Relaxed structures from a DFT study of Ge on Ga's site next to interstitial F in GaN (P63mc)

They can include metastable forms and reference structures, such as a clean host or a free molecule. Learned potentials proposed many of the starting structures, and made any amorphous part.

A periodic cell (FGa77GeN78, charge +2), relaxed in HSE06:
157
Lattice="11.1469 -2.7582 5.178 -1.5924 -8.2745 10.356 6.3697 -5.5163 -10.356" pbc="T T T"
N 7.967 -6.437 -8.404
Ga 6.378 -7.356 -7.778
N 6.355 -7.367 -5.81
N 9.551 -7.353 -5.815
N 12.743 -7.342 -5.827
N 4.773 -4.616 -5.795
Ga 6.355 -9.211 -5.196
Ga 9.55 -9.189 -5.182
Ga 4.761 -6.458 -5.212
Ga 7.956 -6.444 -5.179
Ga 11.143 -6.434 -5.181
N 12.709 -9.168 -3.263
N 15.954 -9.175 -3.261
N 6.355 -9.21 -3.218
N 9.552 -9.189 -3.227
N 4.706 -6.484 -3.199
N 7.933 -6.447 -3.223
N 11.135 -6.432 -3.227
N 3.186 -3.68 -3.227
N 6.361 -3.702 -3.227
Ga 14.33 -10.018 -2.717
Ga 7.982 -10.117 -2.588
Ga 11.142 -10.109 -2.604
Ga 6.378 -7.382 -2.567
Ga 9.546 -7.353 -2.591
Ga 15.929 -7.353 -2.572
Ga 12.723 -7.342 -2.588
Ga 4.774 -4.572 -2.579
Ga 7.96 -4.605 -2.586
Ga 4.939 -10.204 -2.398
Ga 14.325 -11.965 -0.789
N 14.325 -10.07 -0.751
N 6.37 -12.874 -0.638
N 7.971 -10.111 -0.632
N 11.158 -10.115 -0.639
N 6.367 -7.36 -0.623
N 9.552 -7.357 -0.637
N 12.735 -7.362 -0.627
N 3.182 -7.32 -0.616
N 4.782 -4.599 -0.635
N 7.965 -4.598 -0.635
N 11.144 -4.598 -0.631
N 3.189 -1.841 -0.642
N 4.818 -10.131 -0.51
Ga 7.963 -11.956 -0.003
Ga 11.145 -11.956 -0.024
Ga 3.192 -9.219 0.044
Ga 9.564 -9.192 -0.004
Ga 12.75 -9.204 -0.043
Ga 4.817 -6.411 0.042
Ga 7.971 -6.43 0.005
Ga 11.141 -6.435 -0.005
Ga 14.33 -6.436 -0.004
Ga 3.19 -3.671 0.001
Ga 6.381 -3.672 0
Ga 1.601 -0.922 -0.002
Ga 4.788 -11.99 0.055
Ga 6.411 -9.185 0.061
F 14.783 -12.036 1.11
N 9.558 -14.709 1.946
N 7.96 -11.954 1.947
N 11.151 -11.956 1.937
N 3.193 -3.676 1.947
N 4.781 -11.96 1.988
N 3.186 -9.188 1.968
N 6.387 -9.185 1.992
N 9.579 -9.196 1.953
N 12.803 -9.225 1.968
N 1.59 -6.434 1.963
N 4.781 -6.437 1.969
N 7.966 -6.434 1.959
N 11.147 -6.444 1.951
N 6.378 -3.675 1.951
N 9.555 -3.664 1.952
N 14.319 -11.872 2.477
Ga 6.377 -12.879 2.602
Ga 9.538 -12.876 2.584
Ga 4.785 -10.115 2.597
Ga 7.976 -10.124 2.589
Ga 11.142 -10.133 2.594
Ga 3.183 -7.352 2.602
Ga 9.553 -7.355 2.592
Ga 6.38 -7.348 2.612
Ga 12.739 -7.32 2.587
Ga 1.61 -4.589 2.593
Ga 4.78 -4.587 2.585
Ga 7.968 -4.594 2.589
Ga 11.148 -4.59 2.572
Ga 3.188 -1.837 2.587
Ga 6.367 -1.839 2.577
Ga 12.622 -12.927 2.681
Ge 14.322 -9.984 2.714
N 14.336 -15.614 4.539
N 6.369 -12.882 4.55
N 9.559 -12.869 4.537
N 1.592 -10.118 4.546
N 4.769 -10.125 4.542
N 7.964 -10.13 4.53
N 11.163 -10.123 4.533
N 3.175 -7.359 4.541
N 12.75 -7.358 4.527
N 1.591 -4.594 4.544
N 4.769 -4.59 4.528
N 11.157 -4.588 4.518
N 12.732 -12.874 4.598
N 6.369 -7.355 4.565
N 9.556 -7.357 4.552
N 7.964 -4.595 4.552
Ga 6.368 -9.218 5.149
Ga 9.551 -9.217 5.144
Ga 11.162 -6.418 5.141
Ga 6.354 -3.665 5.144
Ga 9.572 -3.668 5.146
Ga 12.739 -14.729 5.206
Ga 4.778 -11.962 5.175
Ga 7.96 -11.964 5.18
Ga 11.13 -11.952 5.211
Ga 3.183 -9.197 5.178
Ga 12.701 -9.165 5.215
Ga 1.587 -6.435 5.177
Ga 4.758 -6.425 5.153
Ga 7.961 -6.435 5.175
N 7.955 -11.963 7.132
N 11.145 -11.96 7.149
N 3.185 -9.198 7.129
N 6.361 -9.237 7.096
N 9.562 -9.242 7.082
N 1.58 -6.434 7.131
N 4.739 -6.422 7.099
N 11.189 -6.421 7.081
N 12.74 -14.719 7.151
N 7.959 -6.44 7.188
Ga 6.278 -7.41 7.649
Ga 9.648 -7.411 7.623
Ga 9.546 -12.873 7.775
Ga 12.738 -12.876 7.778
Ga 1.592 -10.107 7.764
Ga 4.767 -10.132 7.761
Ga 7.963 -10.125 7.754
Ga 11.149 -10.128 7.778
Ga 0.001 -7.369 7.763
Ga 3.166 -7.359 7.761
N 6.321 -7.381 9.62
N 9.616 -7.395 9.556
N 4.781 -10.114 9.715
N 7.966 -10.105 9.712
N 11.142 -10.114 9.725
N 3.184 -7.354 9.713
Ga 3.187 -9.194 10.348
Ga 6.375 -9.191 10.333
Ga 9.554 -9.178 10.335
Ga 11.146 -11.954 10.351
Ga 7.963 -11.947 10.352
N 11.147 -11.953 12.301
N 6.38 -9.169 12.295
N 9.55 -9.163 12.309
Ga 7.964 -10.102 12.945

A periodic cell (FGa77GeN78), relaxed in HSE06:
157
Lattice="11.1469 -2.7582 5.178 -1.5924 -8.2745 10.356 6.3697 -5.5163 -10.356" pbc="T T T"
N 7.961 -6.438 -8.404
Ga 6.374 -7.362 -7.761
N 6.372 -7.359 -5.811
N 9.554 -7.355 -5.814
N 12.738 -7.356 -5.823
N 4.776 -4.597 -5.82
Ga 6.369 -9.198 -5.175
Ga 9.553 -9.193 -5.177
Ga 4.779 -6.435 -5.181
Ga 7.961 -6.437 -5.176
Ga 11.145 -6.431 -5.179
N 6.373 -9.201 -3.225
N 9.555 -9.194 -3.225
N 12.736 -9.191 -3.231
N 15.928 -9.206 -3.217
N 4.79 -6.423 -3.229
N 7.964 -6.436 -3.222
N 11.147 -6.433 -3.224
N 3.186 -3.68 -3.229
N 6.37 -3.677 -3.23
Ga 4.761 -10.093 -2.573
Ga 7.963 -10.112 -2.581
Ga 11.147 -10.112 -2.59
Ga 14.327 -10.11 -2.593
Ga 6.371 -7.357 -2.586
Ga 9.556 -7.355 -2.588
Ga 12.74 -7.353 -2.593
Ga 15.925 -7.36 -2.594
Ga 4.78 -4.594 -2.591
Ga 7.958 -4.596 -2.588
N 14.332 -10.097 -0.654
N 6.371 -12.874 -0.644
N 4.868 -10.058 -0.572
N 7.988 -10.109 -0.63
N 11.158 -10.114 -0.637
N 3.188 -7.353 -0.645
N 9.561 -7.352 -0.634
N 6.388 -7.335 -0.632
N 12.738 -7.348 -0.639
N 4.777 -4.598 -0.638
N 7.969 -4.584 -0.629
N 11.139 -4.591 -0.621
N 3.184 -1.841 -0.638
Ga 11.149 -11.954 -0.001
Ga 4.787 -11.935 -0.008
Ga 7.964 -11.948 -0.001
Ga 14.33 -11.934 -0.02
Ga 6.421 -9.164 0.035
Ga 9.572 -9.192 0.003
Ga 12.743 -9.189 -0.002
Ga 4.78 -6.44 -0.004
Ga 7.973 -6.423 0
Ga 11.148 -6.432 0.001
Ga 14.333 -6.436 -0.005
Ga 3.185 -3.68 -0.002
Ga 6.364 -3.679 -0.004
Ga 1.593 -0.922 0.001
N 9.553 -14.711 1.949
N 4.773 -11.955 1.944
N 11.143 -11.958 1.95
N 14.33 -11.874 1.895
N 12.729 -9.174 1.95
N 1.594 -6.437 1.949
N 7.96 -11.951 1.953
N 3.184 -9.194 1.957
N 6.391 -9.18 1.983
N 9.56 -9.191 1.956
N 4.778 -6.442 1.952
N 7.973 -6.419 1.955
N 11.138 -6.419 1.954
N 3.183 -3.679 1.952
N 6.358 -3.695 1.95
N 9.554 -3.609 1.978
Ga 6.367 -12.872 2.585
Ga 9.553 -12.871 2.593
Ga 12.754 -12.852 2.604
Ga 4.783 -10.109 2.577
Ga 7.972 -10.114 2.6
Ga 11.151 -10.115 2.592
Ga 14.332 -10.085 2.574
Ga 3.185 -7.359 2.587
Ga 9.556 -7.353 2.592
Ga 6.376 -7.344 2.597
Ga 12.735 -7.345 2.588
Ga 1.593 -4.601 2.588
Ga 4.767 -4.607 2.588
Ga 7.951 -4.59 2.599
Ga 11.158 -4.59 2.597
Ga 6.347 -1.862 2.58
Ga 3.183 -1.84 2.589
F 14.331 -13.797 3.365
N 14.332 -15.747 4.534
N 6.359 -12.874 4.538
N 9.53 -12.869 4.544
N 1.591 -10.116 4.534
N 4.774 -10.116 4.535
N 11.135 -10.098 4.545
N 3.185 -7.354 4.541
N 6.364 -7.355 4.547
N 9.551 -7.351 4.544
N 12.744 -7.36 4.54
N 1.593 -4.597 4.541
N 4.774 -4.597 4.541
N 7.95 -4.616 4.545
N 11.158 -4.619 4.543
N 12.65 -12.817 4.606
N 7.961 -10.115 4.551
Ga 12.73 -14.694 5.17
Ga 4.772 -11.953 5.172
Ga 7.946 -11.955 5.177
Ga 14.332 -11.956 5.177
Ga 11.097 -11.926 5.211
Ga 3.183 -9.195 5.168
Ga 6.363 -9.196 5.17
Ga 9.549 -9.187 5.179
Ga 12.742 -9.201 5.173
Ga 11.154 -6.452 5.18
Ga 1.596 -6.434 5.176
Ga 4.774 -6.434 5.179
Ga 7.954 -6.447 5.182
Ga 6.366 -3.677 5.176
Ga 9.556 -3.746 5.199
N 12.743 -14.716 7.122
N 7.954 -11.955 7.13
N 3.182 -9.193 7.123
N 6.365 -9.193 7.124
N 9.554 -9.191 7.131
N 1.593 -6.435 7.13
N 4.775 -6.434 7.13
N 7.959 -6.436 7.133
N 11.148 -6.44 7.131
N 11.126 -11.946 7.16
Ga 7.959 -10.114 7.747
Ga 9.543 -12.871 7.778
Ga 12.734 -12.87 7.755
Ga 1.6 -10.122 7.765
Ga 4.772 -10.114 7.754
Ga 11.149 -10.108 7.767
Ga 0.022 -7.379 7.759
Ga 3.186 -7.355 7.765
Ga 6.366 -7.356 7.762
Ga 9.554 -7.354 7.766
N 4.765 -10.119 9.704
N 7.962 -10.112 9.697
N 11.158 -10.115 9.714
N 3.185 -7.355 9.717
N 6.368 -7.361 9.714
N 9.555 -7.358 9.717
Ga 11.152 -11.953 10.35
Ga 7.961 -11.933 10.349
Ga 6.362 -9.207 10.317
Ga 9.56 -9.205 10.32
Ga 3.182 -9.193 10.35
N 11.157 -11.969 12.305
N 6.36 -9.278 12.263
N 9.563 -9.278 12.265
Ge 7.962 -10.07 12.964

A periodic cell (FGa77GeN78, charge +2), relaxed in DD-r2SCAN (18.4% exact exchange):
157
Lattice="11.0986 -2.7462 5.1569 -1.5855 -8.2385 10.3138 6.342 -5.4924 -10.3138" pbc="T T T"
N 7.932 -6.408 -8.368
Ga 6.35 -7.323 -7.744
N 6.327 -7.335 -5.785
N 9.51 -7.32 -5.79
N 12.687 -7.309 -5.802
N 4.752 -4.595 -5.769
Ga 6.328 -9.171 -5.173
Ga 9.509 -9.148 -5.158
Ga 4.741 -6.429 -5.188
Ga 7.922 -6.415 -5.156
Ga 11.095 -6.405 -5.158
N 6.327 -9.168 -3.204
N 9.51 -9.148 -3.212
N 12.654 -9.128 -3.247
N 15.884 -9.134 -3.245
N 4.685 -6.456 -3.185
N 7.899 -6.418 -3.208
N 11.086 -6.403 -3.212
N 3.172 -3.664 -3.212
N 6.333 -3.685 -3.212
Ga 14.267 -9.976 -2.702
Ga 7.947 -10.071 -2.575
Ga 11.093 -10.064 -2.59
Ga 6.35 -7.349 -2.555
Ga 9.505 -7.32 -2.578
Ga 12.668 -7.309 -2.575
Ga 15.86 -7.321 -2.559
Ga 4.754 -4.551 -2.567
Ga 7.926 -4.585 -2.574
Ga 4.915 -10.158 -2.389
Ga 14.266 -11.913 -0.774
N 14.263 -10.026 -0.743
N 6.342 -12.817 -0.634
N 7.935 -10.066 -0.628
N 11.109 -10.07 -0.634
N 3.168 -7.287 -0.611
N 6.339 -7.327 -0.619
N 9.51 -7.324 -0.633
N 12.679 -7.329 -0.622
N 4.761 -4.579 -0.631
N 7.93 -4.577 -0.631
N 11.096 -4.578 -0.626
N 3.175 -1.832 -0.637
N 4.796 -10.086 -0.508
Ga 7.928 -11.903 -0.001
Ga 11.097 -11.903 -0.021
Ga 3.178 -9.178 0.047
Ga 9.521 -9.151 -0.002
Ga 12.694 -9.163 -0.04
Ga 4.795 -6.382 0.044
Ga 7.936 -6.402 0.007
Ga 11.092 -6.407 -0.003
Ga 14.268 -6.407 -0.001
Ga 3.176 -3.654 0.004
Ga 6.353 -3.655 0.002
Ga 1.594 -0.917 0
Ga 4.767 -11.937 0.057
Ga 6.382 -9.144 0.063
F 14.725 -11.992 1.105
N 9.517 -14.644 1.94
N 7.925 -11.901 1.941
N 11.101 -11.903 1.931
N 9.537 -9.155 1.947
N 11.097 -6.415 1.944
N 3.179 -3.659 1.941
N 6.35 -3.658 1.945
N 9.513 -3.647 1.945
N 4.76 -11.907 1.982
N 12.746 -9.184 1.962
N 3.172 -9.147 1.962
N 6.359 -9.144 1.986
N 1.582 -6.405 1.958
N 4.76 -6.408 1.964
N 7.931 -6.405 1.953
N 14.253 -11.82 2.475
Ga 6.349 -12.822 2.593
Ga 9.495 -12.819 2.576
Ga 4.764 -10.07 2.589
Ga 7.941 -10.078 2.581
Ga 11.093 -10.087 2.585
Ga 3.168 -7.319 2.594
Ga 6.352 -7.315 2.604
Ga 9.511 -7.322 2.584
Ga 12.683 -7.287 2.578
Ga 1.603 -4.568 2.585
Ga 4.76 -4.566 2.577
Ga 7.933 -4.573 2.581
Ga 11.099 -4.569 2.564
Ga 3.174 -1.828 2.578
Ga 6.339 -1.831 2.569
Ga 12.565 -12.871 2.672
Ge 14.259 -9.939 2.704
N 14.274 -15.545 4.523
N 6.341 -12.825 4.533
N 9.517 -12.812 4.52
N 1.585 -10.074 4.53
N 4.748 -10.08 4.525
N 7.929 -10.085 4.513
N 11.115 -10.078 4.516
N 3.162 -7.326 4.525
N 6.341 -7.322 4.548
N 9.514 -7.324 4.536
N 12.694 -7.326 4.51
N 1.585 -4.574 4.527
N 4.749 -4.57 4.512
N 7.929 -4.574 4.536
N 11.108 -4.567 4.502
N 12.676 -12.817 4.581
Ga 6.34 -9.176 5.131
Ga 9.51 -9.176 5.125
Ga 4.737 -6.397 5.135
Ga 11.114 -6.389 5.122
Ga 9.53 -3.651 5.128
Ga 6.326 -3.648 5.127
Ga 12.683 -14.664 5.188
Ga 4.757 -11.909 5.156
Ga 7.925 -11.911 5.162
Ga 11.081 -11.899 5.192
Ga 3.169 -9.157 5.159
Ga 12.645 -9.125 5.197
Ga 1.58 -6.407 5.159
Ga 7.927 -6.406 5.157
N 12.685 -14.654 7.124
N 7.921 -11.91 7.104
N 11.096 -11.907 7.122
N 3.171 -9.157 7.103
N 6.334 -9.195 7.07
N 9.52 -9.201 7.055
N 1.573 -6.405 7.104
N 4.719 -6.394 7.073
N 11.141 -6.392 7.054
N 7.924 -6.411 7.159
Ga 6.253 -7.376 7.622
Ga 9.605 -7.378 7.593
Ga 9.504 -12.817 7.746
Ga 12.682 -12.819 7.749
Ga 1.585 -10.062 7.735
Ga 4.747 -10.086 7.732
Ga 7.928 -10.08 7.725
Ga 11.1 -10.083 7.749
Ga 0 -7.336 7.734
Ga 3.152 -7.326 7.732
N 9.577 -7.364 9.517
N 6.296 -7.347 9.586
N 4.761 -10.069 9.677
N 7.932 -10.06 9.674
N 11.094 -10.07 9.688
N 3.17 -7.322 9.676
Ga 7.928 -11.894 10.312
Ga 11.098 -11.901 10.311
Ga 3.173 -9.153 10.308
Ga 6.347 -9.15 10.294
Ga 9.512 -9.138 10.295
N 6.352 -9.128 12.247
N 11.098 -11.9 12.253
N 9.507 -9.122 12.26
Ga 7.93 -10.058 12.895

A periodic cell (FGa77GeN78), relaxed in DD-r2SCAN (18.4% exact exchange):
157
Lattice="11.0986 -2.7462 5.1569 -1.5855 -8.2385 10.3138 6.342 -5.4924 -10.3138" pbc="T T T"
N 7.926 -6.409 -8.369
Ga 6.346 -7.33 -7.728
N 6.344 -7.327 -5.787
N 9.513 -7.322 -5.79
N 12.683 -7.323 -5.799
N 4.755 -4.577 -5.796
Ga 6.341 -9.158 -5.153
Ga 9.511 -9.153 -5.155
Ga 4.758 -6.407 -5.159
Ga 7.926 -6.409 -5.154
Ga 11.097 -6.403 -5.157
N 6.344 -9.161 -3.211
N 9.513 -9.153 -3.211
N 12.681 -9.151 -3.217
N 15.859 -9.166 -3.204
N 4.769 -6.395 -3.215
N 7.929 -6.408 -3.209
N 11.099 -6.404 -3.21
N 3.173 -3.664 -3.215
N 6.342 -3.66 -3.216
Ga 4.739 -10.05 -2.562
Ga 7.928 -10.068 -2.57
Ga 11.099 -10.068 -2.578
Ga 14.265 -10.066 -2.582
Ga 6.343 -7.326 -2.575
Ga 9.514 -7.323 -2.577
Ga 12.684 -7.321 -2.581
Ga 15.856 -7.328 -2.582
Ga 4.76 -4.574 -2.58
Ga 7.923 -4.576 -2.577
N 14.27 -10.052 -0.651
N 6.343 -12.818 -0.641
N 7.953 -10.065 -0.627
N 11.109 -10.07 -0.635
N 4.847 -10.014 -0.568
N 3.174 -7.321 -0.642
N 6.361 -7.303 -0.629
N 9.519 -7.32 -0.631
N 12.683 -7.316 -0.636
N 4.756 -4.578 -0.635
N 7.934 -4.564 -0.626
N 11.09 -4.57 -0.618
N 3.17 -1.832 -0.635
Ga 4.766 -11.882 -0.007
Ga 7.929 -11.895 0
Ga 11.101 -11.902 0
Ga 14.268 -11.882 -0.02
Ga 3.172 -9.158 -0.001
Ga 9.53 -9.152 0.004
Ga 6.393 -9.124 0.036
Ga 12.688 -9.148 -0.001
Ga 4.759 -6.412 -0.003
Ga 7.939 -6.395 0.001
Ga 11.1 -6.404 0.002
Ga 14.271 -6.408 -0.004
Ga 3.171 -3.664 -0.001
Ga 6.336 -3.663 -0.003
Ga 1.586 -0.917 0.001
N 9.511 -14.647 1.941
N 4.752 -11.903 1.936
N 7.925 -11.899 1.945
N 11.096 -11.906 1.943
N 14.268 -11.82 1.887
N 3.17 -9.154 1.95
N 9.519 -9.151 1.949
N 12.674 -9.134 1.942
N 1.588 -6.409 1.941
N 4.757 -6.413 1.944
N 7.939 -6.391 1.948
N 11.09 -6.391 1.946
N 3.169 -3.662 1.944
N 6.331 -3.679 1.943
N 6.364 -9.14 1.976
N 9.512 -3.592 1.971
Ga 6.339 -12.816 2.575
Ga 9.512 -12.815 2.583
Ga 12.7 -12.797 2.594
Ga 4.762 -10.064 2.568
Ga 7.938 -10.07 2.59
Ga 11.103 -10.071 2.583
Ga 14.27 -10.04 2.564
Ga 3.171 -7.326 2.577
Ga 6.348 -7.311 2.587
Ga 9.515 -7.321 2.583
Ga 12.68 -7.312 2.578
Ga 1.586 -4.58 2.579
Ga 4.746 -4.587 2.579
Ga 7.917 -4.57 2.589
Ga 11.109 -4.57 2.587
Ga 6.319 -1.854 2.57
Ga 3.169 -1.832 2.579
F 14.269 -13.735 3.345
N 14.27 -15.678 4.516
N 6.331 -12.818 4.519
N 9.489 -12.813 4.526
N 1.585 -10.072 4.516
N 4.754 -10.072 4.517
N 7.926 -10.07 4.532
N 11.087 -10.054 4.527
N 3.172 -7.322 4.523
N 6.336 -7.323 4.528
N 9.509 -7.319 4.526
N 12.688 -7.328 4.522
N 1.586 -4.576 4.523
N 4.753 -4.576 4.523
N 7.916 -4.595 4.526
N 11.109 -4.599 4.524
N 12.595 -12.761 4.588
Ga 3.169 -9.155 5.148
Ga 6.335 -9.156 5.15
Ga 12.675 -14.629 5.15
Ga 4.751 -11.901 5.152
Ga 7.911 -11.903 5.157
Ga 11.048 -11.873 5.191
Ga 12.687 -9.161 5.152
Ga 9.508 -9.146 5.158
Ga 1.59 -6.405 5.156
Ga 4.753 -6.406 5.158
Ga 7.919 -6.419 5.162
Ga 11.106 -6.424 5.159
Ga 6.338 -3.661 5.156
Ga 9.515 -3.73 5.179
N 12.688 -14.652 7.093
N 7.92 -11.903 7.101
N 11.077 -11.894 7.131
N 3.168 -9.152 7.094
N 6.337 -9.153 7.095
N 9.512 -9.151 7.102
N 1.586 -6.406 7.101
N 4.754 -6.405 7.101
N 7.925 -6.408 7.104
N 11.1 -6.411 7.102
Ga 9.501 -12.814 7.747
Ga 12.679 -12.814 7.724
Ga 1.593 -10.077 7.734
Ga 4.751 -10.07 7.723
Ga 7.925 -10.069 7.716
Ga 11.101 -10.064 7.736
Ga 0.022 -7.347 7.728
Ga 3.173 -7.323 7.734
Ga 6.338 -7.323 7.731
Ga 9.512 -7.321 7.735
N 4.744 -10.075 9.665
N 7.928 -10.067 9.658
N 11.11 -10.071 9.674
N 3.171 -7.323 9.678
N 6.341 -7.328 9.674
N 9.514 -7.326 9.677
Ga 7.927 -11.881 10.308
Ga 11.104 -11.901 10.308
Ga 3.168 -9.153 10.309
Ga 6.334 -9.167 10.275
Ga 9.519 -9.164 10.278
N 6.331 -9.238 12.213
N 9.522 -9.238 12.215
N 11.108 -11.917 12.255
Ge 7.927 -10.025 12.912

A periodic cell (FGa77GeN78, charge +2), relaxed in r2SCAN:
157
Lattice="11.1433 -2.7573 5.1844 -1.5919 -8.2718 10.3687 6.3676 -5.5145 -10.3687" pbc="T T T"
N 7.963 -6.434 -8.413
Ga 6.375 -7.352 -7.784
N 6.353 -7.364 -5.816
N 9.548 -7.35 -5.822
N 12.738 -7.339 -5.833
N 4.771 -4.613 -5.801
Ga 6.354 -9.208 -5.199
Ga 9.548 -9.185 -5.185
Ga 4.76 -6.455 -5.215
Ga 7.954 -6.441 -5.182
Ga 11.139 -6.431 -5.184
N 12.705 -9.165 -3.265
N 15.947 -9.172 -3.263
N 6.355 -9.206 -3.222
N 9.549 -9.186 -3.231
N 4.708 -6.48 -3.204
N 7.931 -6.444 -3.226
N 11.131 -6.428 -3.23
N 3.184 -3.677 -3.23
N 6.359 -3.699 -3.23
Ga 14.325 -10.018 -2.715
Ga 7.98 -10.113 -2.588
Ga 11.138 -10.105 -2.604
Ga 6.377 -7.379 -2.567
Ga 15.923 -7.35 -2.572
Ga 9.543 -7.35 -2.591
Ga 12.719 -7.339 -2.588
Ga 4.773 -4.568 -2.579
Ga 7.958 -4.603 -2.586
Ga 4.936 -10.199 -2.401
Ga 14.321 -11.96 -0.766
N 14.32 -10.065 -0.746
N 6.368 -12.869 -0.638
N 7.969 -10.107 -0.632
N 11.153 -10.11 -0.639
N 6.366 -7.357 -0.623
N 9.549 -7.353 -0.638
N 12.731 -7.358 -0.627
N 3.18 -7.315 -0.613
N 4.781 -4.596 -0.635
N 7.962 -4.595 -0.635
N 11.141 -4.596 -0.631
N 3.188 -1.839 -0.641
N 4.818 -10.129 -0.51
Ga 7.96 -11.951 0
Ga 11.14 -11.951 -0.02
Ga 3.192 -9.216 0.044
Ga 9.56 -9.188 -0.001
Ga 12.744 -9.199 -0.04
Ga 4.816 -6.407 0.044
Ga 7.968 -6.427 0.008
Ga 11.137 -6.432 -0.002
Ga 14.325 -6.433 -0.001
Ga 3.189 -3.669 0.005
Ga 6.378 -3.669 0.003
Ga 1.601 -0.921 0.001
Ga 4.787 -11.986 0.058
Ga 6.409 -9.181 0.064
F 14.806 -12.062 1.108
N 9.554 -14.703 1.949
N 11.143 -11.95 1.94
N 4.779 -11.956 1.992
N 7.956 -11.949 1.951
N 3.185 -9.184 1.969
N 6.385 -9.182 1.995
N 9.574 -9.192 1.956
N 12.793 -9.218 1.969
N 1.588 -6.431 1.967
N 4.779 -6.433 1.972
N 7.963 -6.43 1.961
N 11.142 -6.44 1.953
N 3.191 -3.674 1.95
N 6.376 -3.673 1.954
N 9.551 -3.661 1.954
N 14.305 -11.87 2.512
Ga 6.374 -12.874 2.608
Ga 9.532 -12.871 2.591
Ga 4.783 -10.111 2.603
Ga 7.973 -10.119 2.596
Ga 11.136 -10.128 2.6
Ga 9.549 -7.352 2.598
Ga 3.181 -7.349 2.607
Ga 6.378 -7.344 2.617
Ga 12.733 -7.314 2.593
Ga 1.609 -4.587 2.599
Ga 4.779 -4.584 2.591
Ga 7.965 -4.591 2.595
Ga 11.143 -4.587 2.579
Ga 3.187 -1.836 2.593
Ga 6.364 -1.838 2.584
Ga 12.613 -12.923 2.685
Ge 14.316 -9.979 2.716
N 14.332 -15.608 4.546
N 9.554 -12.864 4.544
N 4.767 -10.12 4.548
N 7.961 -10.126 4.537
N 11.158 -10.119 4.539
N 3.174 -7.355 4.547
N 12.745 -7.354 4.533
N 1.591 -4.592 4.55
N 4.768 -4.588 4.535
N 11.153 -4.585 4.525
N 6.367 -12.877 4.556
N 12.725 -12.87 4.606
N 1.592 -10.114 4.552
N 6.366 -7.351 4.569
N 9.553 -7.354 4.557
N 7.961 -4.592 4.557
Ga 12.735 -14.725 5.216
Ga 4.776 -11.957 5.185
Ga 7.957 -11.959 5.19
Ga 11.125 -11.947 5.221
Ga 3.182 -9.193 5.187
Ga 6.365 -9.213 5.159
Ga 9.547 -9.212 5.153
Ga 12.695 -9.161 5.225
Ga 1.587 -6.433 5.187
Ga 4.757 -6.423 5.162
Ga 7.958 -6.431 5.183
Ga 11.158 -6.415 5.15
Ga 6.352 -3.663 5.155
Ga 9.568 -3.667 5.156
N 7.952 -11.957 7.141
N 3.184 -9.194 7.139
N 6.36 -9.232 7.106
N 9.558 -9.237 7.092
N 1.58 -6.432 7.141
N 4.738 -6.419 7.109
N 11.185 -6.417 7.091
N 12.735 -14.713 7.16
N 11.141 -11.954 7.158
N 7.956 -6.436 7.19
Ga 9.641 -7.405 7.633
Ga 6.28 -7.405 7.664
Ga 9.542 -12.868 7.788
Ga 12.733 -12.87 7.79
Ga 1.592 -10.102 7.777
Ga 4.766 -10.126 7.774
Ga 7.96 -10.12 7.767
Ga 11.144 -10.122 7.791
Ga 0.001 -7.366 7.777
Ga 3.166 -7.356 7.774
N 6.319 -7.377 9.637
N 9.617 -7.393 9.567
N 4.78 -10.109 9.728
N 7.964 -10.101 9.725
N 11.139 -10.11 9.738
N 3.183 -7.351 9.726
Ga 7.96 -11.942 10.368
Ga 11.143 -11.949 10.367
Ga 3.186 -9.19 10.365
Ga 6.373 -9.188 10.35
Ga 9.551 -9.175 10.351
N 11.143 -11.949 12.317
N 6.377 -9.166 12.311
N 9.547 -9.161 12.325
Ga 7.962 -10.098 12.965
